Relaxed surfaces of SnHg3Li2Cd6Te4Se8 (P-4)

Miller indices refer to the conventional cell with roughly a = 6.2 Å, c = 18.6 Å. A slab's termination, or an adsorbate's site, needn't be the most stable one. Unless it was free, the lattice is the bulk crystal's, which may come from another functional.

A (001) slab (6 Cd, 3 Hg, 2 Li, 8 Se, 1 Sn and 4 Te atoms), relaxed in r2SCAN+rVV10 with the first 12 atoms held:
24
Lattice="6.1902 0 0 0 6.1902 0 0 0 32.6449" pbc="T T F"
Cd 3.095 0 12.824
Cd 0 3.095 12.786
Se 4.661 1.546 14.295
Se 1.53 4.644 14.295
Cd 0 0 15.816
Cd 3.095 3.095 15.756
Se 1.66 1.471 17.288
Se 4.53 4.719 17.288
Hg 0 3.095 18.42
Li 3.095 0 18.687
Te 4.641 1.508 20.351
Te 1.549 4.683 20.351
Hg 3.095 0 8.108
Se 4.827 1.729 8.247
Se 1.364 4.461 8.247
Cd 0 0 9.802
Cd 3.095 3.095 9.796
Se 1.562 1.536 11.312
Se 4.628 4.654 11.312
Sn 0 0 22.054
Hg 3.095 3.095 22.112
Te 1.689 1.292 23.811
Te 4.501 4.898 23.811
Li 0 3.095 24.526

A (001) slab (6 Cd, 3 Hg, 2 Li, 8 Se, 1 Sn and 4 Te atoms), relaxed in r2SCAN+rVV10:
24
Lattice="6.1902 0 0 0 6.1902 0 0 0 32.9494" pbc="T T F"
Cd 0 3.095 8.534
Se 4.468 1.349 8.616
Se 1.722 4.841 8.616
Cd 3.095 3.095 10.119
Cd 0 0 10.181
Se 1.619 1.514 11.674
Se 4.571 4.676 11.674
Hg 0 3.095 12.931
Li 3.095 0 12.98
Te 4.607 1.474 14.755
Te 1.583 4.716 14.755
Sn 0 0 16.475
Hg 3.095 3.095 16.475
Te 1.474 1.583 18.195
Te 4.716 4.607 18.195
Hg 3.095 0 20.018
Li 0 3.095 19.969
Se 4.676 1.619 21.275
Se 1.514 4.571 21.275
Cd 0 0 22.768
Cd 3.095 3.095 22.83
Se 1.349 1.722 24.334
Se 4.841 4.468 24.334
Cd 3.095 0 24.415

A (110) slab (18 Cd, 9 Hg, 6 Li, 24 Se, 3 Sn and 12 Te atoms), relaxed in r2SCAN+rVV10 with the first 24 atoms held:
72
Lattice="8.7543 0 0 0 18.5318 0 0 0 25.4835" pbc="T T F"
Te 4.407 1.72 11.567
Te 8.725 1.72 11.621
Li 6.566 3.384 11.594
Hg 2.189 3.651 11.594
Se 0.012 7.776 11.608
Se 4.365 7.776 11.58
Cd 6.566 9.247 11.594
Cd 2.189 9.285 11.594
Se 0.134 13.749 11.569
Se 4.244 13.749 11.619
Hg 6.566 14.881 11.594
Li 2.189 15.148 11.594
Se 6.541 4.783 13.649
Sn 0 0 13.783
Hg 4.377 0 13.783
Cd 0 6.255 13.783
Cd 4.377 6.315 13.783
Se 2.175 10.756 13.795
Se 6.579 10.756 13.771
Cd 4.377 12.217 13.783
Cd 0 12.277 13.783
Te 2.162 16.812 13.753
Te 6.593 16.812 13.812
Se 2.214 4.783 13.916
Te 0.076 1.592 6.823
Se 4.603 13.513 7.007
Se 4.347 7.689 7.071
Se 8.738 7.709 7.077
Se 8.512 13.689 7.108
Hg 2.197 14.013 7.145
Te 4.416 1.483 7.182
Li 6.464 15.157 7.346
Li 2.193 2.976 7.713
Cd 2.171 8.886 7.792
Cd 6.535 8.869 7.759
Hg 6.773 2.917 7.964
Hg 0.247 0.118 9.114
Se 2.142 4.838 9.321
Cd 4.345 6.304 9.3
Cd 8.712 6.34 9.315
Cd 8.703 12.328 9.308
Cd 4.412 12.363 9.327
Te 2.249 16.708 9.321
Sn 4.372 18.437 9.392
Se 6.551 10.797 9.499
Se 2.185 10.86 9.482
Te 6.668 16.892 9.467
Se 6.542 4.863 9.65
Se 4.513 13.839 15.933
Hg 2.145 14.85 15.88
Te 8.752 1.747 15.952
Hg 6.619 4.051 16.047
Se 4.398 7.79 15.982
Se 8.743 7.785 15.961
Cd 2.192 9.282 16.003
Cd 6.571 9.33 16.015
Se 8.562 13.796 16.011
Te 4.403 1.75 16.07
Li 2.181 3.481 16.106
Li 6.555 15.298 16.144
Cd 0.004 11.749 17.6
Cd 4.376 11.81 17.555
Hg 8.637 18.162 17.631
Cd 4.284 5.883 17.741
Sn 4.298 18.167 17.692
Cd 0.135 5.92 17.753
Se 2.208 10.619 18.29
Se 6.546 10.619 18.314
Se 2.196 4.571 18.381
Te 2.146 16.718 18.45
Se 6.593 4.757 18.468
Te 6.441 16.794 18.617

A (103) slab (18 Cd, 9 Hg, 6 Li, 24 Se, 3 Sn and 12 Te atoms), relaxed in r2SCAN+rVV10 with the first 24 atoms held:
72
Lattice="6.1902 0 0 0 26.2355 0 0 0 25.7297" pbc="T T F"
Se 4.719 2.123 11.586
Li 0 4.127 11.563
Te 4.683 6.397 11.649
Se 4.644 23.987 11.721
Cd 0 26.144 11.717
Sn 0 8.708 11.772
Se 4.53 15.427 11.823
Cd 0 17.508 11.826
Se 4.661 19.677 11.811
Cd 0 21.839 11.785
Te 4.641 10.991 11.924
Hg 0 13.478 12.17
Hg 3.095 1.748 13.56
Te 1.508 4.209 13.832
Cd 3.095 19.622 13.945
Se 1.546 21.771 13.932
Cd 3.095 23.911 13.861
Se 1.471 26.009 13.931
Hg 3.095 6.518 13.958
Se 1.53 17.488 13.995
Te 1.549 8.856 14.054
Se 1.66 13.128 14.118
Cd 3.095 15.36 14.055
Li 3.095 11.099 14.167
Se 4.68 6.397 7.019
Te 4.499 11.067 7.03
Se 4.556 2.083 7.168
Te 4.728 15.556 7.156
Se 4.478 24.041 7.247
Se 4.469 19.743 7.331
Li 5.664 8.567 7.57
Cd 5.833 4.223 7.862
Sn 5.794 13.262 7.92
Cd 5.766 26.183 7.943
Cd 5.724 21.95 8.008
Hg 6.086 18.088 8.272
Hg 3.168 6.116 9.043
Cd 3.174 2.061 9.409
Te 1.477 8.572 9.404
Cd 3.14 24.013 9.525
Se 1.555 4.166 9.632
Hg 3.181 10.763 9.557
Li 3.305 15.483 9.602
Se 1.559 21.843 9.617
Se 1.583 26.155 9.578
Te 1.638 13.232 9.699
Cd 3.127 19.708 9.656
Se 1.752 17.437 9.809
Se 4.759 24.029 15.908
Te 4.745 1.922 15.981
Se 4.704 19.633 16.035
Se 4.678 10.991 16.069
Se 4.723 15.3 16.128
Sn 6.184 4.284 16.175
Cd 0.021 21.853 16.18
Li 0.238 25.915 16.215
Te 4.619 6.581 16.319
Cd 0.055 13.117 16.305
Cd 0.048 17.489 16.252
Hg 0.024 8.97 16.751
Hg 2.818 23.901 17.607
Cd 2.684 19.606 17.67
Hg 2.645 1.861 17.791
Cd 2.766 11.06 17.826
Cd 2.693 15.315 17.755
Li 2.644 6.609 18.209
Se 1.474 21.75 18.349
Se 1.47 17.463 18.446
Se 1.471 13.174 18.507
Te 1.311 4.256 18.555
Se 1.724 8.844 18.622
Te 1.397 25.928 18.737

A (111) slab (18 Cd, 9 Hg, 6 Li, 24 Se, 3 Sn and 12 Te atoms), relaxed in r2SCAN+rVV10 with the first 24 atoms held:
72
Lattice="8.7543 0 0 4.3772 19.0417 0 0 0 26.1503" pbc="T T F"
Se 6.579 8.459 11.45
Se 2.175 8.453 11.473
Te 4.407 18.206 11.488
Te 8.725 18.194 11.541
Cd 4.377 9.877 11.797
Cd 8.754 9.936 11.811
Li 2.189 0.778 11.897
Hg 6.566 1.038 11.958
Te 10.916 14.356 12.825
Se 4.389 5.049 12.92
Se 8.743 5.055 12.893
Te 6.593 14.342 12.882
Cd 2.189 6.484 13.244
Hg 4.377 16.023 13.249
Sn 8.754 16.023 13.249
Cd 6.566 6.521 13.253
Se 2.163 1.667 14.218
Se 4.511 10.871 14.255
Se 8.621 10.86 14.304
Se 6.591 1.605 14.478
Hg 10.943 11.967 14.54
Li 6.566 12.227 14.601
Cd 4.377 3.069 14.687
Cd 8.754 3.127 14.7
Te 4.454 0.08 6.909
Te 0.106 0.087 7.129
Se 2.175 9.449 7.192
Se 6.512 9.461 7.18
Li 6.61 1.45 8.007
Cd 8.714 10.355 8.134
Cd 4.346 10.405 8.187
Hg 2.516 1.289 8.323
Te 11.051 15.403 8.32
Te 6.603 15.476 8.307
Se 4.343 6.037 8.491
Se 8.726 6.038 8.479
Cd 2.157 7.435 8.927
Cd 6.534 7.43 8.902
Sn 4.389 17.059 8.925
Hg 8.911 17.129 8.854
Se 6.497 2.76 10.059
Se 8.838 11.998 10.146
Hg 6.559 13.324 10.076
Se 4.278 12.016 10.237
Li 10.931 13.39 10.183
Cd 4.319 4.276 10.346
Cd 8.69 4.25 10.311
Se 2.14 2.722 10.377
Se 2.177 7.567 15.645
Se 6.545 7.609 15.686
Te 4.238 17.061 15.82
Te 8.789 17.087 15.817
Hg 6.439 18.796 16.018
Cd 8.777 9.044 16.199
Cd 4.32 9.081 16.176
Li 10.943 18.807 16.215
Cd 2.182 5.381 16.91
Cd 6.557 5.374 16.868
Hg 8.559 14.516 16.94
Te 11.041 13.314 17.185
Se 4.368 4.031 17.26
Se 8.746 4.039 17.287
Te 6.303 13.089 17.31
Sn 4.395 15.116 17.926
Cd 4.398 1.596 18.287
Cd 8.684 1.573 18.27
Se 2.173 0.378 18.646
Se 6.534 0.301 18.666
Se 4.109 9.46 18.744
Se 8.959 9.499 18.754
Hg 6.532 9.918 18.767
Li 10.923 11.067 18.76

A (110) slab (36 Cd, 18 Hg, 12 Li, 48 Se, 6 Sn and 24 Te atoms), relaxed in r2SCAN+rVV10:
144
Lattice="8.7543 0 0 0 37.0637 0 0 0 27.5655" pbc="T T F"
Te 0.11 1.813 6.6
Te 4.421 1.584 6.935
Se 8.743 7.804 7.038
Se 4.576 13.576 6.967
Se 4.376 7.767 7.057
Hg 2.181 14.042 7.132
Se 8.494 13.958 7.262
Li 6.349 15.25 7.346
Li 2.233 3.064 7.684
Hg 6.745 2.968 7.839
Cd 2.19 8.922 7.798
Cd 6.552 8.931 7.813
Hg 0.289 36.89 8.43
Te 2.361 35.133 8.914
Te 6.629 35.307 8.901
Te 2.471 17.076 9.008
Sn 4.4 36.965 9.065
Cd 8.736 6.332 9.218
Cd 4.37 6.315 9.257
Cd 4.431 12.408 9.322
Se 6.508 23.182 9.282
Se 2.105 23.325 9.322
Se 2.217 29.204 9.332
Se 2.17 4.868 9.363
Se 2.186 10.96 9.429
Cd 8.693 12.388 9.36
Te 6.873 17.094 9.371
Se 6.521 29.203 9.354
Se 6.565 4.868 9.592
Se 6.559 10.872 9.551
Cd 4.43 24.473 9.991
Cd 8.55 24.506 10.011
Cd 8.743 30.344 10.04
Sn 4.621 18.359 10.118
Cd 4.367 30.45 10.122
Hg 0.607 18.563 10.281
Te 0 1.476 11.13
Hg 6.609 33.752 11.202
Te 4.409 1.676 11.27
Li 2.186 33.801 11.308
Se 4.354 7.925 11.442
Li 2.204 15.416 11.39
Li 6.67 3.235 11.473
Se 0.011 7.897 11.451
Se 4.253 13.967 11.508
Li 6.434 22.022 11.503
Hg 1.992 3.431 11.556
Cd 2.17 9.425 11.608
Se 0.228 13.889 11.556
Cd 6.531 27.843 11.59
Cd 2.188 27.879 11.582
Se 0.102 32.421 11.584
Cd 6.571 9.351 11.743
Hg 6.639 14.882 11.653
Se 4.32 32.507 11.706
Hg 2.127 22.798 11.769
Se 4.348 26.325 11.813
Se 8.747 26.36 11.815
Te 4.251 20.332 11.856
Te 8.68 20.467 12.022
Se 6.533 4.86 13.378
Hg 4.458 36.982 13.367
Sn 0.079 0.06 13.462
Cd 0.068 6.316 13.528
Cd 4.273 6.333 13.501
Te 2.198 35.345 13.646
Cd 4.348 12.44 13.694
Se 6.569 23.267 13.731
Se 2.184 29.481 13.741
Se 2.186 4.735 13.835
Se 2.205 10.879 13.799
Se 6.57 10.949 13.825
Cd 0.05 12.432 13.776
Te 2.05 16.843 13.786
Se 6.549 29.411 13.766
Cd 8.704 30.964 13.79
Te 6.705 35.374 13.779
Te 6.556 16.813 13.919
Cd 4.407 30.972 13.871
Cd 8.687 24.848 14.037
Sn 8.675 18.592 14.103
Cd 4.481 24.865 14.064
Hg 4.296 18.45 14.199
Se 2.221 23.392 14.187
Te 0.074 1.935 15.544
Te 4.504 1.8 15.709
Hg 6.628 4.266 15.796
Se 0.007 7.828 15.751
Se 4.407 7.794 15.753
Cd 2.184 27.883 15.822
Se 4.435 13.975 15.86
Hg 2.115 33.414 15.912
Cd 2.223 9.311 15.976
Cd 6.567 9.347 15.983
Se 8.652 13.889 15.981
Hg 6.762 21.963 16.01
Cd 6.585 27.957 15.957
Se 8.526 32.421 16.01
Li 2.321 3.491 16.063
Li 2.084 21.767 16.093
Se 8.743 26.429 16.115
Se 4.4 26.457 16.123
Se 4.501 32.499 16.057
Li 6.55 33.948 16.175
Li 6.569 15.27 16.258
Te 4.346 20.207 16.295
Hg 2.146 15.22 16.363
Te 0 20.008 16.435
Hg 8.147 0.031 17.285
Cd 4.387 11.918 17.443
Sn 4.134 36.891 17.447
Cd 0.011 11.812 17.526
Cd 4.324 5.941 17.575
Cd 0.204 5.974 17.554
Se 2.19 23.4 17.974
Se 2.195 29.404 18.015
Se 6.568 29.492 18.136
Se 6.649 4.793 18.244
Se 2.233 10.671 18.212
Se 6.538 10.673 18.233
Se 6.584 23.399 18.202
Cd 0.061 30.919 18.206
Cd 4.323 30.94 18.243
Te 1.881 35.626 18.195
Se 2.246 4.65 18.283
Cd 4.385 24.847 18.308
Cd 0.019 24.864 18.348
Sn 4.354 18.433 18.5
Te 6.284 35.608 18.557
Te 6.393 16.602 18.652
Te 2.125 16.775 18.665
Hg 8.465 18.359 19.136
Hg 2.01 21.5 19.727
Cd 2.202 27.463 19.753
Cd 6.564 27.454 19.768
Li 6.521 21.595 19.882
Li 2.405 33.782 20.219
Se 0.26 32.49 20.304
Hg 6.573 32.574 20.433
Se 0.011 26.336 20.528
Se 4.378 26.298 20.508
Te 4.334 20.116 20.63
Se 4.179 32.107 20.599
Te 8.644 20.344 20.966
